Relaxed point defects in Li2PSe3 (C2/m)

Each is one defect in a periodic cell, named by the atoms that it adds and removes. Nearby atoms may have rearranged, and its site needn't be the most stable one. Unless it was free, the lattice is the bulk crystal's, which may come from another functional.

Se in place of one Li atom (Li15P8Se25, charge +3), relaxed in r2SCAN+rVV10:
48
Lattice="-5.2609 -5.6064 6.8777 -5.2609 5.6064 6.8777 -7.7491 -5.6064 -7.1123" pbc="T T T"
P -7.774 -5.591 -6.011
Li -8.559 -3.661 -3.733
Se -7.735 -5.547 -1.952
Se -10.836 -7.474 -1.879
Se -10.821 -3.693 -1.795
Se -7.522 -1.866 -1.824
P -9.814 -5.648 -1.29
Li -9.62 -1.815 -0.185
Li -6.502 -3.704 -0.139
Li -3.387 -1.813 -0.068
P -9.77 -5.595 0.942
P -6.484 0.01 0.994
Se -11.935 -1.894 1.382
Se -11.832 -9.495 1.454
Se -8.845 -7.469 1.549
Se -11.93 -5.585 1.504
Se -8.753 -3.757 1.486
Se -5.493 -1.869 1.562
Se -8.588 0.039 1.618
Se -2.089 0.012 1.765
Li -7.606 -1.931 3.162
Li -10.761 -3.793 3.335
Li -14.044 -1.868 3.293
Li -7.505 1.821 3.284
Li -10.684 -7.531 3.445
Li -4.44 -3.675 3.474
Se -16.179 -5.613 4.858
Se -9.682 -5.582 4.997
Se -12.811 -3.743 5.06
Se -9.433 -1.852 5.065
Se -6.334 0.006 5.123
Se -9.5 1.856 5.131
Se -6.427 -3.886 5.163
Se -6.342 3.717 5.24
P -11.787 -5.595 5.624
P -8.494 0.012 5.679
Li -14.956 -3.743 6.641
Li -8.579 -3.74 6.833
Li -11.77 -1.95 6.757
Li -5.263 -1.996 6.872
Se -5.267 1.914 6.863
P -8.458 -0.041 7.911
Se -10.712 -3.749 8.434
Se -7.451 1.911 8.426
Se -7.446 -1.875 8.495
Se -10.538 0.068 8.57
Li -9.489 -1.87 10.206
P -10.496 0.013 12.633

Se in place of one Li atom (Li15P8Se25, charge -1), loosely relaxed in r2SCAN+rVV10:
48
Lattice="-5.2609 -5.6064 6.8777 -5.2609 5.6064 6.8777 -7.7491 -5.6064 -7.1123" pbc="T T T"
P -7.807 -5.474 -6.048
Li -8.748 -3.642 -3.647
Se -10.691 -7.352 -1.922
Se -10.849 -3.692 -1.79
Se -7.586 -5.296 -1.717
Se -7.439 -1.947 -1.687
P -9.691 -5.463 -1.243
Li -9.639 -1.89 -0.246
Li -6.497 -3.667 0.108
Li -3.197 -1.931 0.102
P -9.766 -5.588 0.979
P -6.436 -0.068 1.066
Se -11.903 -9.313 1.376
Se -8.729 -7.447 1.499
Se -12.077 -1.762 1.493
Se -2.163 0.31 1.543
Se -11.883 -5.618 1.559
Se -8.836 -3.698 1.612
Se -8.572 -0.045 1.628
Se -5.385 -1.88 1.715
Se -14.017 -2.024 3.239
Li -10.767 -3.906 3.347
Li -4.254 -3.918 3.349
Li -7.507 1.814 3.346
Li -10.768 -7.461 3.352
Li -7.509 -1.905 3.35
Se -16.152 -5.632 4.893
Se -12.816 -3.802 4.87
Se -9.639 -1.878 4.984
Se -9.621 -5.711 5.069
Se -6.177 -3.694 5.093
Se -6.447 -0.056 5.069
Se -9.526 1.854 5.141
Se -6.304 3.769 5.195
P -8.582 -0.068 5.632
P -11.728 -5.644 5.74
Li -14.938 -3.69 6.582
Li -8.525 -3.674 6.582
Li -11.827 -1.933 6.595
Li -5.379 -1.898 6.96
Li -5.342 1.917 6.974
P -8.555 -0.044 7.836
Se -10.749 -3.754 8.433
Se -7.586 -1.955 8.381
Se -10.661 -0.1 8.507
Se -7.472 1.784 8.69
Li -9.524 -1.867 10.223
P -10.516 0.015 12.595

Se in place of one Li atom (Li15P8Se25, charge -2, atomic moments summing to 0.6 μB), relaxed in r2SCAN+rVV10:
48
Lattice="-5.2609 -5.6064 6.8777 -5.2609 5.6064 6.8777 -7.7491 -5.6064 -7.1123" pbc="T T T"
P -7.684 -5.498 -6.053
Li -8.755 -3.614 -3.648
Se -10.876 -3.663 -1.801
Se -11.015 -7.266 -1.743
Se -7.697 -5.361 -1.747
Se -7.409 -1.96 -1.686
P -9.82 -5.498 -1.24
Li -9.646 -1.821 -0.328
Li -13.117 -7.427 -0.085
Li -13.013 -3.608 -0.074
Li -6.506 -3.712 0.07
Li -3.135 -1.952 0.153
P -9.796 -5.574 0.988
P -6.387 -0.131 1.081
Se -11.75 -1.661 1.326
Se -11.887 -9.272 1.385
Se -8.734 -7.43 1.492
Se -11.891 -5.585 1.641
Se -8.843 -3.682 1.578
Se -8.526 -0.112 1.625
Se -2.058 0.25 1.569
Se -5.346 -1.956 1.734
Se -14.011 -2.102 3.227
Li -10.823 -3.864 3.336
Li -7.51 1.724 3.348
Li -10.731 -7.484 3.378
Li -4.197 -3.867 3.359
Li -7.51 -1.977 3.351
Se -16.142 -5.597 4.813
Se -12.96 -3.711 4.769
Se -9.679 -1.952 4.963
Se -9.611 -5.722 5.095
Se -6.174 -3.68 5.122
Se -6.495 -0.121 5.071
Se -9.526 1.833 5.131
Se -6.291 3.784 5.205
P -8.634 -0.131 5.617
P -11.728 -5.63 5.773
Li -15.014 -3.607 6.53
Li -11.887 -1.952 6.546
Li -8.518 -3.714 6.622
P -8.554 -0.024 7.803
Se -10.752 -3.776 8.446
Se -7.612 -1.962 8.378
Se -10.671 -0.11 8.48
Se -7.321 1.89 8.801
Li -9.551 -1.879 10.197
P -10.485 0.031 12.586

Se in place of one P atom (Li16P7Se25, charge +1), relaxed in r2SCAN+rVV10:
48
Lattice="-5.2609 -5.6064 6.8777 -5.2609 5.6064 6.8777 -7.7491 -5.6064 -7.1123" pbc="T T T"
Se -7.615 -5.604 -5.847
Li -8.756 -3.605 -3.631
Se -7.638 -5.633 -1.927
Se -10.728 -3.687 -1.863
Se -10.825 -7.386 -1.834
Se -7.581 -1.812 -1.778
P -9.74 -5.562 -1.313
Li -6.448 -3.717 -0.2
Li -9.722 -2.003 -0.012
Li -3.262 -1.859 0.08
P -9.659 -5.49 0.946
P -6.524 -0.008 1.048
Se -11.894 -9.124 1.45
Se -8.473 -3.79 1.539
Se -8.924 -7.436 1.59
Se -11.84 -5.186 1.572
Se -11.964 -2.707 1.55
Se -5.511 -1.863 1.617
Se -8.641 0.054 1.654
Se -2.12 0.03 1.82
Li -14.007 -2.024 3.296
Li -7.609 -1.767 3.348
Li -4.261 -3.759 3.402
Li -7.495 1.824 3.371
Li -10.726 -7.667 3.546
Li -10.533 -3.628 3.487
Se -16.176 -5.624 4.933
Se -9.686 -5.626 5.082
Se -6.435 -0.043 5.076
Se -12.776 -3.708 5.171
Se -6.293 -3.737 5.212
Se -9.594 -1.82 5.186
Se -9.472 1.908 5.211
Se -6.364 3.823 5.217
P -11.795 -5.588 5.685
P -8.528 0.001 5.741
Li -15.018 -3.686 6.641
Li -5.346 1.863 6.587
Li -8.55 -3.734 6.835
Li -5.345 -1.865 6.81
Li -11.769 -1.894 6.865
P -8.526 -0.03 7.981
Se -10.738 -3.778 8.506
Se -7.475 -1.883 8.491
Se -7.486 1.805 8.531
Se -10.622 -0.032 8.599
Li -9.516 -1.89 10.302
P -10.53 0.025 12.582

Se in place of one P atom (Li16P7Se25, charge +3), relaxed in r2SCAN+rVV10:
48
Lattice="-5.2609 -5.6064 6.8777 -5.2609 5.6064 6.8777 -7.7491 -5.6064 -7.1123" pbc="T T T"
Li -8.548 -3.794 -3.602
Se -10.634 -3.644 -1.987
Se -10.751 -7.417 -1.77
Se -7.626 -5.578 -1.812
Se -7.489 -1.818 -1.807
P -9.763 -5.526 -1.287
Li -9.627 -1.745 -0.418
Li -6.43 -3.628 -0.194
Li -3.239 -1.69 -0.094
P -9.8 -5.466 0.964
Se -12.818 -0.124 0.97
P -6.479 0.022 1.033
Se -12.868 -3.55 1.2
Se -11.85 -9.267 1.488
Se -9.148 -3.462 1.528
Se -8.813 -7.272 1.64
Se -11.958 -5.875 1.587
Se -5.455 -1.874 1.564
Se -8.607 0.007 1.619
Se -2.047 -0.051 1.843
Li -7.568 -1.989 3.263
Li -7.508 1.717 3.336
Li -14.037 -1.819 3.466
Li -10.599 -7.622 3.591
Li -10.734 -3.608 3.573
Li -4.405 -3.417 3.596
Se -16.148 -5.504 4.885
Se -9.656 -5.536 5.043
Se -6.409 -0.172 4.974
Se -12.819 -3.733 5.131
Se -6.39 3.911 5.077
Se -9.553 -1.847 5.187
Se -9.43 1.893 5.216
Se -6.344 -3.738 5.291
P -11.756 -5.571 5.669
P -8.478 -0.021 5.663
Li -5.237 1.845 5.819
Li -14.932 -3.666 6.765
Li -11.769 -1.887 6.795
Li -5.267 -1.923 6.778
Li -8.552 -3.76 6.874
P -8.429 -0.077 7.893
Se -10.739 -3.736 8.509
Se -7.409 -1.844 8.557
Se -10.465 0.195 8.609
Se -7.512 1.965 8.569
Li -9.502 -1.703 10.267
P -10.501 0.046 12.558

Se in place of one P atom (Li16P7Se25, charge -1), relaxed in r2SCAN+rVV10:
48
Lattice="-5.2609 -5.6064 6.8777 -5.2609 5.6064 6.8777 -7.7491 -5.6064 -7.1123" pbc="T T T"
Se -7.606 -5.612 -5.591
Li -8.908 -3.816 -3.808
Se -7.668 -5.616 -2.014
Se -10.786 -7.461 -1.89
Se -10.777 -3.745 -1.889
Se -7.545 -1.848 -1.842
P -9.765 -5.605 -1.352
Li -12.979 -7.492 -0.212
Li -12.964 -3.719 -0.205
Li -6.508 -3.726 -0.211
Li -9.679 -1.929 -0.207
Li -3.279 -1.797 0.033
P -9.699 -5.608 0.902
P -6.518 0.001 1.006
Se -11.705 -9.081 1.386
Se -11.676 -2.125 1.38
Se -8.61 -7.421 1.457
Se -11.801 -5.607 1.542
Se -8.607 -3.799 1.46
Se -5.569 -1.909 1.564
Se -8.625 0.001 1.599
Se -2.497 0.01 1.752
Li -14.175 -1.782 3.081
Li -10.798 -7.522 3.245
Li -10.82 -3.706 3.237
Li -7.573 -1.807 3.331
Li -7.571 1.81 3.333
Li -4.3 -3.769 3.455
Se -16.188 -5.609 4.958
Se -9.689 -5.607 4.997
Se -12.813 -3.762 5.038
Se -9.525 -1.858 5.147
Se -6.412 -0.007 5.089
Se -9.519 1.866 5.154
Se -6.286 -3.772 5.325
Se -6.282 3.767 5.327
P -11.787 -5.607 5.628
P -8.51 0.001 5.727
Li -14.957 -3.676 6.677
Li -11.775 -1.882 6.664
Li -8.548 -3.81 6.895
P -8.499 0 7.977
Se -10.833 -3.695 8.442
Se -7.513 -1.883 8.519
Se -7.501 1.875 8.526
Se -10.616 0.009 8.558
Li -9.564 -1.839 10.332
P -10.512 -0.001 12.79

Se in place of one P atom (Li16P7Se25, charge -3), loosely relaxed in r2SCAN+rVV10:
48
Lattice="-5.2609 -5.6064 6.8777 -5.2609 5.6064 6.8777 -7.7491 -5.6064 -7.1123" pbc="T T T"
Li -9 -7.121 -3.938
Li -8.971 -4.088 -3.938
Se -7.84 -5.611 -1.997
Se -10.898 -7.48 -1.781
Se -10.893 -3.729 -1.78
Se -7.538 -1.845 -1.787
P -9.904 -5.606 -1.227
Li -6.519 -3.682 -0.162
Li -9.853 -1.826 -0.173
Li -3.159 -1.743 -0.077
P -9.778 -5.606 0.992
P -6.377 0.003 0.993
Se -8.684 -7.444 1.479
Se -8.692 -3.765 1.483
Se -2.278 0.014 1.521
Se -12.021 -9.21 1.634
Se -11.887 -5.607 1.626
Se -12.035 -1.994 1.639
Se -5.45 -1.909 1.554
Se -8.514 0.003 1.62
Se -11.187 0.002 2.588
Li -10.884 -7.538 3.221
Li -10.893 -3.673 3.214
Li -7.403 -1.995 3.398
Li -7.407 2 3.395
Li -4.26 -3.987 3.602
Se -9.68 -5.611 4.921
Se -16.169 -5.612 5.024
Se -12.798 -3.762 5.09
Se -9.557 -1.865 5.108
Se -6.447 -0.003 5.052
Se -9.554 1.871 5.115
Se -6.286 -3.799 5.195
Se -6.287 3.797 5.205
P -11.75 -5.608 5.646
P -8.553 0.001 5.672
P -5.367 -5.605 6.319
Li -15.11 -3.78 6.698
Li -11.779 -1.92 6.714
Li -5.418 -1.902 6.695
Li -5.413 1.895 6.694
Li -8.427 -3.86 6.783
P -8.486 0 7.924
Se -10.713 -3.692 8.431
Se -7.516 -1.909 8.447
Se -10.606 0.006 8.513
Se -7.504 1.9 8.454
Li -9.528 -1.629 10.479

Se in place of one P atom (Li16P7Se25, charge -2, atomic moments summing to 0.6 μB), loosely relaxed in r2SCAN+rVV10:
48
Lattice="-5.2609 -5.6064 6.8777 -5.2609 5.6064 6.8777 -7.7491 -5.6064 -7.1123" pbc="T T T"
Li -8.962 -4.038 -3.896
Se -7.822 -5.61 -1.994
Se -10.877 -7.473 -1.798
Se -10.874 -3.737 -1.797
Se -7.561 -1.836 -1.768
P -9.878 -5.606 -1.225
Li -6.517 -3.676 -0.152
Li -9.853 -1.869 -0.116
Li -3.216 -1.829 -0.128
P -9.764 -5.607 0.998
P -6.352 0 0.991
Se -2.078 0.009 1.339
Se -8.682 -7.448 1.491
Se -8.687 -3.763 1.494
Se -11.877 -5.608 1.614
Se -5.385 -1.886 1.556
Se -8.493 0.005 1.625
Se -12.038 -9.196 1.665
Se -12.046 -2.013 1.668
Se -11.176 0.001 2.567
Li -14.237 -1.558 2.979
Li -10.894 -7.526 3.236
Li -10.899 -3.688 3.231
Li -7.445 -1.933 3.339
Li -7.444 1.935 3.338
Li -4.266 -3.969 3.593
Se -9.687 -5.612 4.92
Se -6.447 -0.004 5.049
Se -12.816 -3.768 5.111
Se -9.57 -1.855 5.102
Se -9.566 1.861 5.106
Se -16.296 -5.608 5.178
Se -6.319 -3.764 5.177
Se -6.32 3.766 5.181
P -11.755 -5.608 5.648
P -8.557 0.001 5.667
P -5.532 -5.604 6.236
Li -8.481 -3.776 6.736
Li -11.772 -1.929 6.732
Li -5.38 -1.875 6.718
Li -5.377 1.871 6.714
Li -15.11 -3.736 6.757
P -8.493 0.002 7.915
Se -10.638 -3.725 8.437
Se -7.487 -1.87 8.451
Se -10.596 0.008 8.543
Se -7.477 1.866 8.458
Li -9.531 -1.638 10.47

One interstitial Li atom (Li33P16Se48, charge +1), loosely relaxed in r2SCAN+rVV10:
97
Lattice="-11.0016 0 -7.1709 2.0084 -11.2128 -6.9363 -2.0084 -11.2128 6.9363" pbc="T T T"
P -9 -11.212 -13.018
Li -9.987 -13.047 -10.648
Li -9.985 -9.376 -10.649
Se -8.892 -11.213 -8.934
Se -8.799 -14.989 -8.79
Se -8.802 -7.433 -8.789
Se -5.553 -13.054 -8.743
Se -2.416 -11.215 -8.697
Se -5.55 -9.367 -8.745
P -7.758 -16.824 -8.238
P -4.549 -11.211 -8.168
P -7.757 -5.6 -8.237
Li -11 -14.916 -7.161
Li -11 -7.507 -7.156
Li -4.499 -14.917 -7.075
Li -7.75 -13.124 -7.115
Li -7.749 -9.3 -7.119
Li -4.5 -7.507 -7.07
Li -1.266 -9.294 -6.951
Li -1.268 -13.131 -6.947
P -10.95 -11.212 -6.065
P -7.743 -16.822 -5.995
P -7.742 -5.6 -5.995
P -4.51 -11.211 -5.923
Se -9.978 -20.579 -5.543
Se -9.949 -13.055 -5.488
Se -9.944 -9.371 -5.489
Se -9.981 -1.845 -5.542
Se -6.728 -18.677 -5.443
Se -9.846 -16.827 -5.374
Se -6.697 -14.991 -5.442
Se -3.487 -13.058 -5.373
Se -3.483 -9.367 -5.373
Se -6.701 -7.435 -5.442
Se -9.846 -5.592 -5.374
Se -6.724 -3.748 -5.442
Se -3.346 -16.774 -5.26
Se -0.18 -14.989 -5.324
Se -6.609 -11.21 -5.3
Se -0.182 -7.437 -5.324
Se -3.345 -5.647 -5.26
Se -0.091 -11.21 -5.208
Li -11.968 -13.105 -3.73
Li -11.966 -9.32 -3.732
Li -5.545 -20.52 -3.574
Li -8.772 -18.633 -3.648
Li -8.739 -15.002 -3.648
Li -5.515 -13.046 -3.583
Li -5.513 -9.377 -3.584
Li -8.741 -7.421 -3.648
Li -8.768 -3.79 -3.648
Li -5.543 -1.893 -3.569
Li -2.252 -18.49 -3.529
Li -2.249 -14.956 -3.53
Li -2.25 -7.469 -3.53
Li -2.246 -3.936 -3.529
Se -10.916 -11.214 -2.024
Se -7.663 -16.809 -1.922
Se -10.783 -14.96 -1.855
Se -4.408 -11.214 -1.85
Se -10.786 -7.462 -1.855
Se -7.663 -5.619 -1.922
Se -1.093 -20.629 -1.762
Se -1.155 -16.776 -1.8
Se -7.532 -13.056 -1.752
Se -7.529 -9.366 -1.754
Se -1.154 -5.652 -1.799
Se -1.097 -1.794 -1.761
Se -4.259 -18.668 -1.742
Se -4.317 -14.986 -1.737
Se -1.016 -13.057 -1.687
Se -1.012 -9.365 -1.687
Se -4.319 -7.437 -1.736
Se -4.255 -3.755 -1.744
P -3.26 -16.809 -1.181
P -6.501 -11.212 -1.213
P -3.259 -5.616 -1.181
P 0.011 -11.212 -1.138
Li -9.76 -13.111 -0.178
Li -9.76 -9.313 -0.183
Li -6.493 -14.956 -0.086
Li -3.232 -13.13 -0.11
Li -3.231 -9.293 -0.114
Li -6.494 -7.467 -0.084
Li -0.015 -18.681 -0.039
Li -0.014 -3.743 -0.041
P -6.513 -11.211 1.023
P -3.249 -16.828 1.057
P -3.249 -5.596 1.057
Se -2.25 -14.969 1.618
Se -5.413 -13.007 1.639
Se -2.081 -11.209 1.64
Se -5.41 -9.416 1.636
Se -2.254 -7.456 1.62
Se -8.601 -11.209 1.665
Li -4.266 -11.211 3.408
P -2.002 -11.213 5.79

One Li vacancy (Li31P16Se48, charge -1), relaxed in r2SCAN+rVV10:
95
Lattice="-11.0016 0 -7.1709 2.0084 -11.2128 -6.9363 -2.0084 -11.2128 6.9363" pbc="T T T"
P -8.995 -11.213 -12.996
Se -8.905 -11.202 -8.927
Se -8.785 -14.992 -8.807
Se -2.403 -11.22 -8.8
Se -8.785 -7.464 -8.781
Se -5.532 -13.054 -8.729
Se -5.532 -9.367 -8.724
P -7.757 -16.833 -8.243
P -4.502 -11.211 -8.173
P -7.783 -5.592 -8.245
Li -11 -7.536 -7.153
Li -10.99 -14.889 -7.139
Li -4.496 -14.929 -7.055
Li -7.765 -13.095 -7.141
Li -7.769 -9.318 -7.102
Li -4.498 -7.473 -7.052
Li -1.231 -13.095 -6.961
Li -1.225 -9.318 -7.008
P -7.745 -16.831 -6.002
P -11.006 -11.251 -6.035
P -7.75 -5.602 -6.007
P -4.493 -11.21 -5.932
Se -9.889 -13.045 -5.559
Se -9.975 -20.585 -5.487
Se -9.974 -9.394 -5.488
Se -6.737 -3.747 -5.462
Se -9.977 -1.846 -5.489
Se -6.712 -18.671 -5.445
Se -9.848 -16.848 -5.389
Se -6.727 -14.984 -5.442
Se -3.466 -13.055 -5.376
Se -3.46 -9.367 -5.382
Se -6.709 -7.437 -5.441
Se -9.848 -5.604 -5.372
Se -0.206 -14.994 -5.3
Se -6.592 -11.217 -5.306
Se -0.212 -7.465 -5.326
Se -3.339 -16.825 -5.24
Se -0.09 -11.198 -5.179
Se -3.315 -5.578 -5.234
Li -8.881 -14.931 -3.701
Li -12.002 -9.504 -3.7
Li -8.767 -7.451 -3.668
Li -8.761 -3.78 -3.657
Li -5.498 -20.601 -3.586
Li -8.762 -18.646 -3.643
Li -5.505 -13.054 -3.583
Li -5.504 -9.388 -3.583
Li -5.501 -1.842 -3.585
Li -2.237 -18.665 -3.502
Li -2.239 -14.993 -3.514
Li 1.001 -13.02 -3.467
Li 1.004 -9.387 -3.467
Li -2.242 -7.434 -3.527
Li -2.119 -3.722 -3.47
Se -7.687 -16.794 -1.936
Se -10.847 -15.011 -1.932
Se -10.903 -11.204 -1.937
Se -4.413 -11.221 -1.864
Se -10.794 -7.457 -1.876
Se -7.663 -5.616 -1.931
Se -1.155 -16.821 -1.798
Se -7.535 -13.068 -1.801
Se -7.547 -9.381 -1.794
Se -1.154 -5.64 -1.781
Se -1.025 -20.604 -1.682
Se -4.297 -18.649 -1.729
Se -4.263 -14.959 -1.708
Se -1.031 -13.057 -1.679
Se -1.025 -9.371 -1.682
Se -4.293 -7.458 -1.724
Se -4.272 -3.771 -1.729
Se -1.118 -1.829 -1.611
P -3.253 -16.816 -1.163
P -6.514 -11.222 -1.237
P -3.257 -5.62 -1.167
P 0.001 -11.214 -1.109
Li -9.821 -13.116 -0.252
Li -9.801 -9.34 -0.188
Li -6.505 -14.926 -0.118
Li -6.506 -7.517 -0.116
Li -0.002 -18.749 -0.012
Li -3.193 -13.115 0.024
Li -3.209 -9.34 -0.047
Li -0.013 -3.676 -0.036
P -6.498 -11.222 1.005
P -3.22 -16.805 1.075
P -3.245 -5.62 1.073
Se -5.48 -13.069 1.569
Se -8.599 -11.217 1.632
Se -5.462 -9.382 1.56
Se -2.22 -7.458 1.644
Se -2.161 -15.012 1.698
Se -2.107 -11.199 1.705
P -2.005 -11.252 5.802
